Relaxed structures from a DFT study of As on Ga's site at the Ga core of the 30° Shockley partial in GaAs (F-43m)

They can include metastable forms and reference structures, such as a clean host or a free molecule. Learned potentials proposed many of the starting structures, and made any amorphous part.

The defect in the dipole's cell (As289Ga287), relaxed in r2SCAN:
576
Lattice="21.4436 -19.6645 0.9696 20.3312 19.6645 -0.8532 0 0 16.0337" pbc="T T T"
As 12.494 9.398 -0.36
Ga 28.728 10.235 -0.284
As 17.191 6.127 -0.189
Ga 19.507 6.941 -0.152
Ga 26.448 6.957 -0.192
As 19.488 9.396 -0.165
As 26.427 9.401 -0.202
Ga 14.824 10.212 -0.241
Ga 21.803 10.214 -0.154
As 14.851 12.68 -0.216
As 21.908 2.853 -0.072
Ga 24.203 3.679 -0.089
As 24.148 6.129 -0.148
As 21.811 12.668 -0.12
Ga 17.186 13.482 -0.135
Ga 24.125 13.492 -0.143
As 17.246 15.939 -0.051
As 24.158 15.943 -0.068
Ga 15.157 0.388 0.038
Ga 22.037 0.402 0.042
Ga 19.579 16.776 -0.019
As 12.895 -0.441 0.066
Ga 12.954 -2.894 0.265
Ga 26.844 -2.868 0.258
As 29.294 -6.942 0.409
As 31.653 -3.595 0.43
Ga 10.732 -6.253 0.471
Ga 31.622 -6.089 0.504
As 10.718 -3.849 0.475
As 8.401 -7 0.604
Ga 6.133 -2.874 0.742
Ga 34.014 -2.81 0.866
As 6.213 -0.412 0.931
Ga 3.957 0.419 0.973
As 41.191 -0.424 1.101
Ga 38.916 0.419 1.159
As 4.228 2.874 1.212
As 34.187 -0.369 1.281
Ga 6.598 3.661 1.29
As 6.643 6.129 1.378
Ga 34.49 3.757 1.51
As 34.533 6.192 1.539
Ga 8.987 6.915 1.55
Ga 11.327 10.24 1.617
As 11.414 2.789 1.675
As 32.192 2.998 1.678
As 13.685 6.117 1.716
Ga 29.892 7.025 1.696
As 29.892 9.452 1.704
Ga 13.727 3.652 1.787
As 27.613 6.147 1.802
Ga 16.008 6.937 1.799
As 15.998 9.398 1.777
As 22.96 9.394 1.846
Ga 18.322 10.21 1.836
Ga 25.268 10.215 1.812
As 25.266 12.66 1.845
As 9.511 -0.614 1.946
As 18.431 2.855 1.904
As 25.369 2.861 1.921
Ga 20.735 3.673 1.92
Ga 27.656 3.697 1.871
As 20.676 6.125 1.861
Ga 22.984 6.944 1.857
As 18.341 12.667 1.871
Ga 20.662 13.489 1.894
As 30.051 -0.408 1.978
Ga 11.702 0.354 2.048
Ga 25.492 0.412 2.041
As 20.711 15.943 1.975
Ga 23.033 16.779 1.961
As 16.294 -0.42 2.077
As 23.208 -0.422 2.059
Ga 18.582 0.404 2.05
As 18.727 -16.786 2.205
Ga 21.048 -15.956 2.177
As 21.042 -3.687 2.19
Ga 16.404 -2.87 2.202
Ga 23.349 -2.873 2.198
As 21.11 -13.502 2.252
Ga 16.507 -12.66 2.313
Ga 23.435 -12.687 2.267
As 16.508 -10.215 2.333
As 23.453 -10.229 2.292
Ga 18.818 -9.402 2.29
Ga 25.779 -9.421 2.34
As 18.793 -6.953 2.271
As 25.767 -6.961 2.311
Ga 14.16 -6.148 2.337
Ga 21.103 -6.139 2.258
As 14.113 -3.701 2.275
As 28.047 -3.685 2.296
Ga 30.36 -2.828 2.341
Ga 28.09 -6.145 2.385
Ga 32.185 0.654 2.368
As 30.45 -10.266 2.483
Ga 11.883 -9.432 2.46
As 11.872 -7.003 2.478
As 32.794 -6.942 2.541
Ga 9.555 -2.965 2.462
Ga 7.242 -6.188 2.629
As 7.253 -3.755 2.698
Ga 35.136 -6.162 2.753
As 35.197 -3.701 2.839
Ga 37.553 -2.895 2.935
Ga 7.531 0.379 2.933
As 2.824 -0.422 2.968
Ga 0.553 0.42 3.022
As 37.797 -0.441 3.149
Ga 35.529 0.371 3.237
As 7.787 2.826 3.301
As 35.624 2.856 3.454
Ga 10.165 3.579 3.603
As 10.162 6.069 3.587
Ga 33.381 7.008 3.558
As 12.494 9.398 3.647
Ga 31.079 3.86 3.689
As 31.054 6.27 3.685
Ga 12.489 6.919 3.694
Ga 28.733 10.244 3.729
As 14.93 2.844 3.833
As 28.841 2.871 3.849
As 17.187 6.126 3.821
Ga 26.452 6.963 3.81
As 19.487 9.396 3.844
As 26.43 9.408 3.806
Ga 14.826 10.207 3.771
As 14.852 12.672 3.796
As 21.911 2.855 3.937
Ga 17.243 3.669 3.886
Ga 24.205 3.681 3.917
As 24.152 6.131 3.861
Ga 19.504 6.941 3.857
Ga 21.803 10.216 3.854
As 21.814 12.67 3.89
Ga 17.184 13.481 3.879
Ga 24.13 13.495 3.866
As 24.17 15.947 3.941
Ga 28.914 0.395 3.997
As 17.243 15.938 3.968
Ga 19.575 16.773 3.996
As 12.808 -0.443 4.11
As 19.762 -0.417 4.063
As 26.637 -0.42 4.069
Ga 15.097 0.393 4.059
Ga 22.051 0.405 4.053
As 22.188 -16.783 4.171
Ga 17.587 -15.954 4.227
Ga 24.526 -15.961 4.19
As 17.576 -3.688 4.209
As 24.53 -3.694 4.224
Ga 19.874 -2.868 4.183
As 17.648 -13.5 4.296
As 24.59 -13.502 4.272
Ga 19.962 -12.68 4.265
Ga 26.928 -12.699 4.341
As 19.973 -10.225 4.291
Ga 15.354 -9.399 4.346
Ga 22.29 -9.412 4.292
As 15.33 -6.956 4.332
As 22.27 -6.957 4.271
Ga 17.633 -6.137 4.275
Ga 24.588 -6.148 4.299
Ga 12.945 -2.89 4.277
Ga 26.841 -2.868 4.261
As 13.053 -10.229 4.437
As 26.953 -10.232 4.356
As 29.298 -6.942 4.412
As 31.658 -3.588 4.407
Ga 29.287 -9.422 4.462
Ga 10.7 -6.165 4.484
Ga 31.625 -6.08 4.504
As 10.665 -3.724 4.489
As 8.395 -6.986 4.616
Ga 6.161 -2.899 4.747
Ga 34.04 -2.856 4.84
As 6.305 -0.436 4.902
Ga 32.257 0.659 4.861
Ga 4.022 0.41 4.97
As 41.177 -0.427 5.129
As 34.378 -0.434 5.245
Ga 38.907 0.419 5.185
As 4.24 2.87 5.217
Ga 6.603 3.665 5.293
As 6.645 6.132 5.382
Ga 34.52 3.772 5.465
As 34.546 6.203 5.534
As 32.238 2.984 5.63
Ga 8.99 6.913 5.559
Ga 11.326 10.239 5.624
As 11.394 2.792 5.682
As 13.679 6.111 5.727
Ga 29.896 7.025 5.708
As 29.894 9.452 5.721
Ga 13.719 3.643 5.801
Ga 27.659 3.7 5.826
As 27.615 6.15 5.806
Ga 16.004 6.934 5.81
As 15.996 9.395 5.789
Ga 18.321 10.208 5.846
Ga 25.267 10.214 5.82
As 18.432 2.856 5.911
As 25.374 2.862 5.925
Ga 20.735 3.674 5.926
As 20.676 6.126 5.869
Ga 22.984 6.945 5.862
As 22.959 9.394 5.855
As 18.341 12.666 5.882
As 25.264 12.658 5.857
Ga 20.663 13.489 5.904
As 30.253 -0.348 5.969
Ga 18.589 0.405 6.046
As 20.713 15.944 5.985
Ga 23.036 16.782 5.969
As 16.307 -0.422 6.061
As 23.211 -0.42 6.082
Ga 11.591 0.358 6.088
Ga 25.496 0.412 6.057
As 18.729 -16.784 6.211
Ga 21.049 -15.954 6.188
As 21.045 -3.685 6.202
Ga 16.406 -2.872 6.203
Ga 23.352 -2.871 6.207
As 21.112 -13.499 6.261
Ga 16.518 -12.653 6.312
Ga 23.436 -12.681 6.276
As 16.513 -10.21 6.341
As 23.457 -10.223 6.3
Ga 18.822 -9.398 6.299
Ga 25.784 -9.415 6.348
As 25.778 -6.952 6.318
As 18.795 -6.949 6.282
Ga 14.164 -6.149 6.34
Ga 21.105 -6.137 6.268
As 14.117 -3.704 6.277
As 28.073 -3.665 6.292
Ga 30.39 -2.79 6.317
Ga 11.883 -9.431 6.447
Ga 28.104 -6.132 6.385
As 30.45 -10.269 6.491
As 11.873 -7.003 6.452
As 32.79 -6.944 6.545
Ga 7.24 -6.194 6.648
Ga 9.54 -2.973 6.559
As 7.242 -3.762 6.729
Ga 35.133 -6.173 6.764
As 35.189 -3.711 6.849
Ga 37.54 -2.892 6.949
As 9.573 -0.607 7.015
As 2.837 -0.418 6.96
Ga 0.559 0.419 7.026
Ga 7.395 0.393 6.964
As 37.755 -0.431 7.18
Ga 35.503 0.457 7.225
As 7.764 2.829 7.31
As 35.627 2.906 7.447
Ga 10.155 3.57 7.621
Ga 31.064 3.778 7.626
As 10.157 6.063 7.599
Ga 33.384 7.011 7.55
As 31.075 6.209 7.68
Ga 12.484 6.918 7.703
As 12.492 9.398 7.655
Ga 28.73 10.233 7.743
As 14.938 2.84 7.841
As 28.814 2.899 7.845
As 17.19 6.128 7.83
Ga 26.448 6.96 7.812
As 26.428 9.403 7.814
Ga 14.824 10.208 7.783
As 14.849 12.676 7.812
Ga 29.002 0.459 7.922
As 21.908 2.854 7.943
Ga 17.244 3.672 7.893
Ga 24.201 3.681 7.916
As 24.149 6.131 7.868
Ga 19.506 6.941 7.865
As 19.487 9.396 7.853
Ga 21.803 10.214 7.863
As 21.812 12.668 7.899
Ga 17.183 13.484 7.888
Ga 24.126 13.492 7.876
As 17.239 15.944 7.978
As 24.159 15.943 7.952
Ga 19.576 16.776 8.007
As 12.893 -0.441 8.083
As 19.746 -0.416 8.076
As 26.718 -0.411 8.057
Ga 15.155 0.389 8.055
Ga 22.039 0.403 8.065
As 22.19 -16.784 8.181
Ga 24.53 -15.963 8.197
Ga 17.608 -15.944 8.234
As 17.569 -3.686 8.219
As 24.547 -3.683 8.23
Ga 19.869 -2.867 8.192
As 17.652 -13.492 8.302
As 24.591 -13.504 8.278
Ga 19.968 -12.675 8.273
Ga 26.929 -12.704 8.349
As 19.978 -10.221 8.299
Ga 22.295 -9.407 8.301
As 15.323 -6.956 8.342
As 22.279 -6.951 8.279
Ga 17.627 -6.135 8.284
Ga 24.598 -6.141 8.305
Ga 12.954 -2.894 8.283
Ga 26.865 -2.864 8.257
As 13.041 -10.219 8.442
As 26.953 -10.236 8.365
Ga 15.349 -9.401 8.353
As 29.292 -6.946 8.418
As 31.634 -3.606 8.407
Ga 29.285 -9.425 8.469
Ga 10.732 -6.253 8.491
Ga 31.62 -6.099 8.512
As 10.718 -3.849 8.493
As 8.402 -7.002 8.629
Ga 6.134 -2.873 8.761
Ga 33.994 -2.9 8.838
As 6.214 -0.412 8.952
Ga 3.959 0.418 8.997
As 41.173 -0.424 9.142
As 34.269 -0.432 9.171
Ga 38.892 0.419 9.201
As 4.228 2.874 9.231
Ga 6.598 3.661 9.309
As 6.642 6.129 9.396
Ga 34.549 3.791 9.476
As 34.539 6.214 9.538
Ga 32.206 0.661 9.591
Ga 8.987 6.915 9.568
Ga 11.326 10.237 9.634
As 11.414 2.789 9.692
As 32.231 3.035 9.65
As 13.684 6.118 9.733
Ga 29.912 6.988 9.707
As 29.901 9.425 9.726
Ga 13.726 3.653 9.804
Ga 27.636 3.716 9.838
As 27.615 6.157 9.811
Ga 16.007 6.937 9.818
As 15.997 9.398 9.799
Ga 25.268 10.213 9.828
As 18.43 2.854 9.92
As 25.365 2.86 9.926
Ga 20.734 3.673 9.934
As 20.675 6.125 9.878
Ga 22.982 6.945 9.871
As 22.96 9.394 9.863
Ga 18.322 10.209 9.854
As 18.34 12.667 9.89
As 25.268 12.658 9.862
Ga 20.663 13.488 9.913
As 9.513 -0.615 9.963
As 30.128 -0.416 10.021
Ga 25.529 0.411 10.043
As 20.712 15.942 9.995
Ga 23.034 16.778 9.98
As 16.291 -0.421 10.094
As 23.234 -0.418 10.074
Ga 11.702 0.354 10.065
Ga 18.577 0.404 10.066
As 18.727 -16.784 10.225
Ga 21.052 -15.955 10.198
As 21.05 -3.684 10.207
Ga 16.402 -2.872 10.219
Ga 23.359 -2.87 10.212
As 21.111 -13.5 10.271
Ga 16.521 -12.653 10.32
Ga 23.437 -12.684 10.285
As 16.511 -10.211 10.347
As 23.456 -10.226 10.309
Ga 18.823 -9.398 10.306
As 25.775 -6.954 10.328
As 18.797 -6.949 10.288
Ga 21.108 -6.136 10.274
As 14.112 -3.704 10.292
As 28.064 -3.676 10.307
Ga 25.783 -9.417 10.356
Ga 14.16 -6.152 10.354
Ga 28.101 -6.144 10.397
Ga 30.396 -2.87 10.357
As 30.448 -10.267 10.5
Ga 11.884 -9.44 10.475
As 11.872 -7.01 10.496
Ga 9.556 -2.966 10.48
As 32.787 -6.943 10.557
Ga 7.242 -6.188 10.648
As 7.255 -3.755 10.717
Ga 35.125 -6.159 10.776
As 35.166 -3.683 10.866
Ga 37.525 -2.888 10.955
As 2.82 -0.422 10.991
Ga 0.547 0.419 11.048
Ga 7.536 0.38 10.95
As 37.673 -0.42 11.181
Ga 35.403 0.482 11.226
As 7.789 2.827 11.318
As 35.608 2.918 11.47
Ga 10.166 3.58 11.621
As 10.162 6.07 11.605
Ga 33.387 6.988 11.574
Ga 31.025 3.763 11.667
As 31.074 6.194 11.707
Ga 12.489 6.92 11.711
As 12.494 9.4 11.665
Ga 28.737 10.234 11.742
As 14.93 2.843 11.849
As 17.188 6.124 11.838
Ga 26.45 6.962 11.825
As 26.431 9.406 11.822
Ga 14.823 10.214 11.79
As 14.846 12.684 11.819
As 21.91 2.854 11.95
As 28.776 2.91 11.855
Ga 17.243 3.667 11.903
Ga 24.203 3.682 11.927
As 24.151 6.131 11.875
Ga 19.505 6.939 11.874
As 19.488 9.394 11.861
Ga 21.804 10.214 11.871
As 21.816 12.668 11.906
Ga 17.181 13.486 11.893
Ga 24.131 13.493 11.882
Ga 28.945 0.484 11.971
As 17.233 15.946 11.979
As 24.173 15.945 11.957
Ga 19.568 16.776 12.01
As 12.808 -0.445 12.128
As 19.762 -0.419 12.074
As 26.686 -0.416 12.081
Ga 15.096 0.392 12.076
Ga 22.052 0.403 12.059
As 22.188 -16.784 12.193
Ga 24.527 -15.96 12.209
Ga 17.605 -15.944 12.246
As 17.575 -3.692 12.225
As 24.543 -3.685 12.241
Ga 19.873 -2.87 12.197
As 17.644 -13.493 12.315
As 24.589 -13.502 12.29
Ga 19.963 -12.676 12.283
As 19.973 -10.222 12.308
Ga 22.293 -9.408 12.31
As 15.327 -6.965 12.349
As 22.276 -6.953 12.288
Ga 17.63 -6.141 12.291
Ga 24.595 -6.143 12.316
Ga 12.944 -2.892 12.294
Ga 26.859 -2.868 12.275
Ga 26.927 -12.7 12.358
As 26.952 -10.232 12.374
Ga 15.351 -9.41 12.364
As 29.291 -6.945 12.432
As 31.631 -3.614 12.444
As 13.048 -10.246 12.455
Ga 29.285 -9.426 12.48
Ga 10.701 -6.17 12.501
Ga 31.621 -6.109 12.532
As 10.665 -3.728 12.507
As 8.397 -6.994 12.631
Ga 6.162 -2.897 12.763
Ga 33.976 -2.862 12.871
As 6.31 -0.435 12.917
Ga 4.029 0.411 12.984
As 41.136 -0.422 13.138
As 34.206 -0.366 13.245
Ga 38.853 0.424 13.201
As 4.243 2.871 13.233
Ga 6.605 3.666 13.309
As 6.646 6.133 13.399
Ga 34.52 3.748 13.53
As 34.521 6.183 13.567
Ga 8.991 6.914 13.576
Ga 11.328 10.237 13.645
As 11.395 2.792 13.699
As 32.177 2.998 13.685
As 13.68 6.111 13.744
Ga 29.9 7.001 13.723
As 29.896 9.434 13.728
Ga 13.72 3.643 13.818
As 27.61 6.153 13.825
Ga 16.005 6.933 13.825
As 15.997 9.396 13.803
Ga 25.267 10.211 13.837
As 18.434 2.854 13.927
As 25.36 2.86 13.94
Ga 20.737 3.672 13.943
Ga 27.637 3.71 13.889
As 20.677 6.124 13.885
Ga 22.984 6.943 13.88
As 22.96 9.392 13.871
Ga 18.322 10.209 13.86
As 18.341 12.667 13.893
As 25.265 12.656 13.873
Ga 20.664 13.489 13.917
As 30.115 -0.365 13.999
As 20.714 15.944 13.994
Ga 23.036 16.782 13.98
As 16.307 -0.423 14.076
As 23.205 -0.423 14.083
Ga 11.592 0.358 14.105
Ga 18.59 0.403 14.059
Ga 25.488 0.411 14.06
As 18.718 -16.783 14.236
Ga 21.045 -15.954 14.206
As 21.043 -3.689 14.216
Ga 16.405 -2.874 14.219
Ga 23.35 -2.874 14.222
As 21.108 -13.499 14.28
Ga 16.506 -12.67 14.338
Ga 23.435 -12.681 14.294
As 23.457 -10.222 14.318
Ga 18.815 -9.407 14.317
As 18.791 -6.956 14.299
As 25.779 -6.948 14.338
Ga 21.102 -6.142 14.284
As 14.116 -3.707 14.293
As 28.07 -3.654 14.323
As 16.502 -10.223 14.36
Ga 25.785 -9.413 14.367
Ga 14.162 -6.154 14.356
Ga 28.107 -6.13 14.412
Ga 30.408 -2.841 14.396
As 32.293 0.67 14.436
As 30.451 -10.267 14.51
Ga 11.883 -9.441 14.466
As 11.872 -7.011 14.468
As 32.791 -6.944 14.572
Ga 9.54 -2.974 14.574
Ga 7.239 -6.194 14.66
As 7.242 -3.762 14.744
Ga 35.126 -6.144 14.782
As 35.166 -3.669 14.88
Ga 37.533 -2.888 14.963
As 9.575 -0.608 15.032
As 2.837 -0.418 14.963
Ga 0.559 0.419 15.023
Ga 7.398 0.393 14.98
As 37.706 -0.428 15.196
Ga 35.429 0.428 15.328
As 7.766 2.83 15.327
As 35.604 2.887 15.508
Ga 10.157 3.57 15.637
As 10.158 6.063 15.616
Ga 33.376 7.003 15.596
Ga 31.042 3.796 15.749
As 31.059 6.223 15.713
Ga 12.486 6.917 15.72
As 14.939 2.84 15.857
As 28.795 2.887 15.882
Ga 17.246 3.671 15.909
Ga 28.914 0.439 16.013
As 19.745 -0.418 16.088
As 26.646 -0.42 16.076
As 22.191 -16.785 16.194
Ga 24.53 -15.962 16.211
As 17.567 -3.688 16.235
As 24.533 -3.691 16.248
Ga 19.867 -2.869 16.207
Ga 17.587 -15.95 16.26
As 17.642 -13.499 16.328
As 24.591 -13.503 16.294
Ga 19.959 -12.68 16.292
As 19.972 -10.226 16.317
Ga 22.29 -9.412 16.318
As 22.272 -6.957 16.296
Ga 17.625 -6.138 16.301
Ga 24.59 -6.147 16.325
Ga 26.93 -12.703 16.365
As 26.953 -10.235 16.383
Ga 15.346 -9.405 16.374
As 15.321 -6.96 16.359
As 13.039 -10.225 16.464
Ga 29.286 -9.422 16.487
